Relaxed structures from a DFT study of the aqueous oxidation of the Si-Ge bond of SiH2(OH)-GeH3 (a cluster model of SiGe) by H2O2; 3 further explicit waters, multistep oxidation

They can include metastable forms and fragments. Learned potentials proposed many of the starting structures.

The reactants' complex (1 Ge, 14 H, 6 O and 1 Si atoms, singlet), relaxed in B3LYP-D4 in a continuum of water:
22
pbc="F F F"
O -0.141 1.412 -0.65
Si -1.361 1.185 -1.755
Ge -2.538 -0.869 -1.406
O -0.662 -0.521 2.259
O -0.319 0.848 1.972
O 0.692 -1.937 0.417
O 2.275 0.166 -0.404
O 2.333 0.908 2.258
H 0.656 0.898 2.202
H -0.707 1.198 -3.086
H -2.328 2.316 -1.698
H -3.128 -0.94 0.017
H -1.615 -2.093 -1.599
H -3.701 -0.995 -2.414
H -0.201 -1.037 1.535
H -0.308 1.204 0.31
H 2.685 0.191 2.809
H 0.121 -2.19 -0.325
H 1.494 0.7 -0.685
H 2.924 0.221 -1.122
H 2.496 0.623 1.329
H 1.33 -1.288 0.037

The products' complex (1 Ge, 14 H, 6 O and 1 Si atoms, singlet), relaxed in B3LYP-D4 in a continuum of water:
22
pbc="F F F"
O -0.72 0.045 2.336
Si -1.766 -0.532 1.212
Ge -1.948 1.935 -0.785
O 1.637 -2.518 0.122
O -1.604 0.215 -0.246
O 0.524 -0.74 -1.687
O 2.005 1.35 -0.6
O 1.86 -0.237 1.701
H 1.261 -1.985 -0.618
H -3.119 -0.29 1.762
H -1.53 -1.97 0.947
H -1.986 1.838 -2.312
H -3.297 2.315 -0.159
H -0.79 2.799 -0.266
H 2.476 -2.863 -0.216
H 1.974 0.411 0.966
H 0.324 -0.915 -2.619
H -0.325 -0.458 -1.271
H 1.517 0.668 -1.115
H 1.865 -1.106 1.236
H 1.383 2.091 -0.531
H 0.259 -0.053 2.143

An intermediate (1 Ge, 14 H, 6 O and 1 Si atoms, singlet), relaxed in B3LYP-D4 in a continuum of water:
22
pbc="F F F"
O -1.023 1.302 0.621
Si 0.387 0.918 1.557
Ge 0.76 -1.275 2.526
O 1.339 1.15 -1.039
O 1.135 0.174 0.042
O -0.153 -1.922 -1.058
O -0.481 1.131 -3.106
O -1.897 -0.067 -1.321
H -1.725 1.706 1.153
H 1.463 1.954 1.61
H -0.326 1.364 2.855
H 1.409 -1.094 3.926
H -0.606 -1.961 2.806
H 1.62 -2.339 1.793
H 2.303 1.113 -1.162
H 0.43 -1.233 -0.634
H -1.342 -0.925 -1.226
H -0.299 -2.592 -0.372
H -0.225 0.565 -3.851
H 0.29 1.123 -2.489
H -1.593 0.507 -0.508
H -1.466 0.402 -2.122

An intermediate (1 Ge, 14 H, 6 O and 1 Si atoms, singlet), relaxed in B3LYP-D4 in a continuum of water:
22
pbc="F F F"
O 0.353 -2.53 -0.008
Si -0.019 -0.67 1.29
Ge -2.003 -0.407 -0.022
O 0.825 1.035 3.118
O -0.279 0.823 2.188
O 0.965 1.324 -2.05
O 1.067 -1.409 -2.34
O 0.041 2.721 0.161
H 0.612 -2.2 -0.914
H 1.311 -0.392 0.715
H -0.033 -1.677 2.371
H -1.662 -0.185 -1.508
H -2.857 -1.69 0.077
H -2.867 0.779 0.455
H 0.391 0.893 3.979
H -0.388 -3.142 -0.146
H 1.82 1.739 -2.241
H 0.633 1.787 -1.241
H 1.982 -1.612 -2.588
H 1.048 -0.428 -2.202
H -0.107 2.147 0.946
H -0.832 3.094 -0.039
